Relaxed surfaces of BaZn2F6 (C2/m)

Miller indices refer to the conventional cell with roughly a = 10.4 Å, b = 4.0 Å, c = 8.0 Å, beta = 116.5°. A slab's termination, or an adsorbate's site, needn't be the most stable one. Unless it was free, the lattice is the bulk crystal's, which may come from another functional.

A (110) slab (3 Ba, 18 F and 6 Zn atoms), relaxed in r2SCAN:
27
Lattice="5.4706 0 0 -2.1657 6.9538 0 0 0 25.7958" pbc="T T F"
F -1.793 6.346 7.984
F 2.786 3.397 8.232
Zn -1.248 4.691 8.74
Ba 3.916 0.767 9.003
F -0.218 2.993 9.076
F 0.595 5.39 9.152
Zn 1.512 3.693 9.791
F 1.994 1.874 10.371
F 3.115 4.864 10.403
F 4.211 0.235 11.526
F 1.028 4.135 11.839
Zn 2.634 5.455 12.298
F -1.041 6.164 12.784
Ba 2.334 1.491 12.898
F 3.544 3.771 13.012
Zn -0.131 4.481 13.498
F 1.474 5.8 13.957
F 0.457 2.746 14.27
F 2.674 1.108 15.425
F -0.613 5.071 15.393
Zn 0.991 6.242 16.005
F 1.908 4.545 16.644
F 2.721 6.942 16.72
Ba 0.752 2.215 16.793
Zn 3.75 5.244 17.056
F -0.284 6.538 17.564
F 4.295 3.59 17.811

A (312) slab (7 Ba, 42 F and 14 Zn atoms), relaxed in r2SCAN:
63
Lattice="8.0153 0 0 3.8488 10.5144 0 0 0 28.0465" pbc="T T F"
F 2.577 6.245 7.814
F 3.852 9.537 8.198
Zn 3.297 7.752 8.57
Ba 1.793 4.033 9.002
F 7.481 4.702 8.968
F 3.942 2.762 9.32
F 7.104 8.422 9.424
Zn 7.455 0.119 9.683
F 0.685 1.608 9.845
F 10.075 8.697 9.835
F 4.288 6.971 10.03
F 5.629 0.667 10.101
Zn 8.244 9.598 10.285
Ba 6.706 6.202 10.742
Zn 4.399 2.267 11.067
F 3.217 0.45 11.189
F 9.262 5.448 11.177
F 4 10.139 11.446
F 2.455 2.989 11.648
F 5.448 3.893 11.656
Zn 1.361 1.238 11.778
F 8.463 8.517 11.95
Ba 3.042 7.76 12.231
F 8.021 2.631 12.512
F 5.08 1.627 12.827
Zn 9.202 4.298 12.772
F 5.411 6.983 12.976
Zn 6.188 3.236 13.387
F 7.316 4.998 13.446
F 1.804 0.55 13.566
F 2.186 5.863 13.63
Ba 7.99 9.957 14.023
F 1.931 3.536 14.417
F 10.328 8.849 14.48
F 4.816 4.402 14.6
Zn 5.944 6.163 14.66
F 6.72 2.417 15.071
F 7.052 7.773 15.22
Zn 2.93 5.101 15.274
F 4.11 6.769 15.534
Ba 1.075 1.639 15.815
F 3.669 0.882 16.096
Zn 10.771 8.162 16.268
F 6.684 5.506 16.391
F 9.677 6.41 16.398
F 3.965 9.775 16.6
F 2.87 3.951 16.87
F 8.915 8.949 16.858
Zn 7.733 7.132 16.979
Ba 5.426 3.197 17.305
Zn 7.737 10.316 17.761
F 6.503 8.733 17.945
F 7.844 2.429 18.016
F 2.057 0.703 18.212
F 3.432 7.791 18.201
Zn 4.677 9.28 18.364
F 5.028 0.977 18.622
F 8.19 6.637 18.727
Ba 2.324 5.367 19.044
F 4.651 4.698 19.079
Zn 0.82 1.648 19.477
F 4.114 10.377 19.849
F 1.54 3.154 20.232

A (111) slab (4 Ba, 24 F and 8 Zn atoms), relaxed in r2SCAN:
36
Lattice="5.4706 0 0 1.7367 8.5685 0 0 0 26.8551" pbc="T T F"
F 5.272 4.286 7.741
F 2.726 6.303 8.114
F 0.28 0.488 8.207
Zn 1.238 5.215 8.401
Ba 4.172 2.23 8.908
F 1.986 3.683 9.399
Zn 2.655 7.804 9.476
F 2.693 0.207 9.718
F 6.343 6.45 9.927
F 5.166 0.376 10.969
F 3.474 6.757 10.963
Zn 5.255 7.672 11.202
F 4.293 3.047 11.335
Ba 2.248 4.65 11.852
Zn 4.823 1.644 12.627
F 5.845 6.355 12.557
F 3.149 0.433 12.74
F 1.105 2.589 12.896
F 0.258 0.444 13.959
F 3.685 2.6 14.115
Zn 2.01 1.389 14.229
F 2.725 5.247 14.299
Ba 6.322 6.951 15.004
F 4.278 8.555 15.521
Zn 3.316 3.93 15.653
F 1.668 2.658 15.886
F 5.096 4.845 15.893
F 2.227 5.152 16.928
F 4.141 2.827 17.137
Zn 5.916 3.798 17.379
F 6.585 7.919 17.456
Ba 2.662 0.804 17.947
Zn 1.862 6.387 18.454
F 1.083 2.546 18.649
F 5.845 5.298 18.741
F 3.298 7.316 19.114
